Relaxed structures: Fm-3m Fe3Al(100) on Pm-3m TmMg(100)

4 cells of Fe3Al(100) on 5 of TmMg(100), with [01-1] along [012]; the film is strained by +2.6% and +2.6% in the plane and −2.9% along its normal. The learned potential PET-MAD placed the film on the substrate, for up to three pairs of terminations. DFT then relaxed up to 6 Å on each side of the interface, with the rest of the substrate held and the rest of the film rigid, and the same atoms of each slab alone.

The strained slab of Fm-3m Fe3Al(100) alone (16 Al and 48 Fe atoms), relaxed in r2SCAN+rVV10:
64
Lattice="3.7361 7.4722 0 -7.4722 3.7361 0 0 0 23.04" pbc="T T F"
Fe -4.967 6.18 6.648
Fe -0.491 1.265 6.697
Fe -4.267 3.16 6.694
Fe -1.207 4.385 6.691
Fe 1.375 5.019 6.692
Fe -2.351 6.855 6.69
Fe 0.682 8.066 6.681
Fe -3.111 9.95 6.662
Al -2.242 2.475 8.088
Fe 0.528 3.229 8.111
Al -5.981 4.329 8.136
Fe -3.223 5.094 8.12
Al -0.349 6.207 8.126
Fe 2.395 6.953 8.119
Al -4.097 8.046 8.108
Fe -1.339 8.826 8.11
Fe -0.436 1.395 9.489
Fe -4.161 3.251 9.496
Fe -1.296 4.262 9.491
Fe 1.453 5.117 9.498
Fe -5.033 6.129 9.499
Fe -2.285 6.986 9.495
Fe 0.579 8.008 9.499
Fe -3.161 9.855 9.488
Fe -2.258 2.364 10.862
Al 0.533 3.256 10.87
Fe -5.999 4.228 10.859
Al -3.202 5.122 10.871
Fe -0.388 6.094 10.862
Al 2.409 6.992 10.868
Fe -4.122 7.963 10.859
Al -1.334 8.857 10.871
Fe -0.394 1.408 12.218
Fe -4.13 3.276 12.218
Fe -1.328 4.21 12.218
Fe 1.475 5.144 12.218
Fe -5.064 6.078 12.218
Fe -2.262 7.012 12.218
Fe 0.541 7.946 12.218
Fe -3.196 9.815 12.218
Al -2.262 2.342 13.615
Fe 0.541 3.276 13.615
Al -5.998 4.21 13.615
Fe -3.196 5.144 13.615
Al -0.394 6.078 13.615
Fe 2.409 7.012 13.615
Al -4.13 7.946 13.615
Fe -1.328 8.88 13.615
Fe -0.394 1.408 15.012
Fe -4.13 3.276 15.012
Fe -1.328 4.21 15.012
Fe 1.475 5.144 15.012
Fe -5.064 6.078 15.012
Fe -2.262 7.012 15.012
Fe 0.541 7.946 15.012
Fe -3.196 9.815 15.012
Fe -2.262 2.342 16.408
Al 0.541 3.276 16.408
Fe -5.998 4.21 16.408
Al -3.196 5.144 16.408
Fe -0.394 6.078 16.408
Al 2.409 7.012 16.408
Fe -4.13 7.946 16.408
Al -1.328 8.88 16.408

The interface (16 Al, 48 Fe, 20 Mg and 20 Tm atoms), relaxed in r2SCAN+rVV10:
104
Lattice="3.7361 7.4722 0 -7.4722 3.7361 0 0 0 40.32" pbc="T T F"
Mg -1.868 1.868 7.258
Mg -5.604 5.604 7.258
Mg -1.868 5.604 7.258
Mg 1.868 5.604 7.258
Mg -1.868 9.341 7.258
Tm -0.002 0 9.254
Tm -3.738 3.736 9.254
Tm -0.002 3.737 9.254
Tm -3.738 7.473 9.254
Tm -0.002 7.473 9.254
Mg -1.867 1.868 11.202
Mg -5.603 5.604 11.202
Mg -1.867 5.604 11.202
Mg 1.87 5.604 11.202
Mg -1.867 9.34 11.202
Tm 0 0 13.113
Tm -3.736 3.736 13.113
Tm 0 3.736 13.113
Tm -3.736 7.472 13.113
Tm 0 7.472 13.113
Mg -1.868 1.868 14.981
Mg -5.604 5.604 14.981
Mg -1.868 5.604 14.981
Mg 1.868 5.604 14.981
Mg -1.868 9.34 14.981
Tm -7.452 3.758 16.773
Tm 0.036 3.7 16.884
Tm -0.037 7.567 16.932
Tm -3.701 3.726 17.015
Tm -3.745 7.386 16.98
Mg 1.87 5.693 18.631
Mg -1.697 5.574 18.816
Mg -2.029 9.463 18.825
Mg -1.63 1.816 18.928
Mg -5.783 5.375 19.057
Tm -3.688 7.141 20.829
Tm -0.33 7.794 20.867
Tm -3.246 3.719 21.017
Tm 0.401 4.449 21.089
Tm 3.36 6.811 21.104
Al -4.716 5.261 23.029
Fe -1.708 5.934 22.991
Al -2.437 8.799 22.978
Al -0.955 2.908 23.128
Al 1.168 6.759 23.144
Fe -3.489 2.027 23.234
Fe -5.268 7.936 23.201
Fe 0.253 0.54 23.364
Fe -5.339 3.204 24.411
Fe -2.733 4.104 24.358
Fe 0.131 4.9 24.4
Fe -3.485 6.938 24.459
Fe -0.73 7.721 24.479
Fe -4.333 9.747 24.459
Fe -1.698 1.165 24.633
Fe 1.08 2.392 24.566
Al -3.569 2.214 25.884
Fe -0.829 3.18 25.887
Al -7.187 4.115 25.921
Fe -4.47 5.053 25.862
Al -1.689 5.878 25.859
Fe 1.107 6.784 25.876
Al -5.358 7.92 25.884
Fe -2.553 8.775 25.861
Fe -1.678 1.262 27.232
Fe -6.333 6.009 27.242
Fe -3.524 6.895 27.24
Fe -0.74 7.785 27.237
Fe -5.388 3.153 27.274
Fe -2.636 4.079 27.273
Fe 0.184 4.996 27.26
Fe -4.447 9.724 27.26
Fe -3.54 2.217 28.621
Al -0.738 3.151 28.621
Fe -7.276 4.085 28.621
Al -4.474 5.019 28.621
Fe -1.672 5.953 28.621
Al 1.13 6.887 28.621
Fe -5.408 7.821 28.621
Al -2.606 8.755 28.621
Fe -1.672 1.283 30.018
Fe -5.408 3.151 30.018
Fe -2.606 4.085 30.018
Fe 0.196 5.019 30.018
Fe -6.342 5.953 30.018
Fe -3.54 6.887 30.018
Fe -0.738 7.821 30.018
Fe -4.474 9.689 30.018
Al -3.54 2.217 31.414
Fe -0.738 3.151 31.414
Al -7.276 4.085 31.414
Fe -4.474 5.019 31.414
Al -1.672 5.953 31.414
Fe 1.13 6.887 31.414
Al -5.408 7.821 31.414
Fe -2.606 8.755 31.414
Fe -1.672 1.283 32.811
Fe -5.408 3.151 32.811
Fe -2.606 4.085 32.811
Fe 0.196 5.019 32.811
Fe -6.342 5.953 32.811
Fe -3.54 6.887 32.811
Fe -0.738 7.821 32.811
Fe -4.474 9.689 32.811

The strained slab of Fm-3m Fe3Al(100) alone (16 Al and 48 Fe atoms), relaxed in r2SCAN+rVV10:
64
Lattice="3.7361 7.4722 0 -7.4722 3.7361 0 0 0 23.04" pbc="T T F"
Fe -3.514 2.232 6.794
Al -0.712 3.166 6.752
Fe -7.25 4.1 6.794
Al -4.448 5.034 6.752
Fe -1.646 5.968 6.794
Al 1.156 6.902 6.752
Fe -5.382 7.836 6.794
Al -2.58 8.77 6.752
Fe -1.646 1.298 8.067
Fe -5.382 3.166 8.067
Fe -2.58 4.1 8.067
Fe 0.222 5.034 8.067
Fe -6.316 5.968 8.067
Fe -3.514 6.902 8.067
Fe -0.712 7.836 8.067
Fe -4.448 9.704 8.067
Al -3.514 2.232 9.485
Fe -0.712 3.166 9.479
Al -7.25 4.1 9.485
Fe -4.448 5.034 9.479
Al -1.646 5.968 9.485
Fe 1.156 6.902 9.479
Al -5.382 7.836 9.485
Fe -2.58 8.77 9.479
Fe -1.646 1.298 10.852
Fe -5.382 3.166 10.852
Fe -2.58 4.1 10.852
Fe 0.222 5.034 10.852
Fe -6.316 5.968 10.852
Fe -3.514 6.902 10.852
Fe -0.712 7.836 10.852
Fe -4.448 9.704 10.852
Fe -3.514 2.232 12.218
Al -0.712 3.166 12.218
Fe -7.25 4.1 12.218
Al -4.448 5.034 12.218
Fe -1.646 5.968 12.218
Al 1.156 6.902 12.218
Fe -5.382 7.836 12.218
Al -2.58 8.77 12.218
Fe -1.646 1.298 13.615
Fe -5.382 3.166 13.615
Fe -2.58 4.1 13.615
Fe 0.222 5.034 13.615
Fe -6.316 5.968 13.615
Fe -3.514 6.902 13.615
Fe -0.712 7.836 13.615
Fe -4.448 9.704 13.615
Al -3.514 2.232 15.012
Fe -0.712 3.166 15.012
Al -7.25 4.1 15.012
Fe -4.448 5.034 15.012
Al -1.646 5.968 15.012
Fe 1.156 6.902 15.012
Al -5.382 7.836 15.012
Fe -2.58 8.77 15.012
Fe -1.646 1.298 16.408
Fe -5.382 3.166 16.408
Fe -2.58 4.1 16.408
Fe 0.222 5.034 16.408
Fe -6.316 5.968 16.408
Fe -3.514 6.902 16.408
Fe -0.712 7.836 16.408
Fe -4.448 9.704 16.408
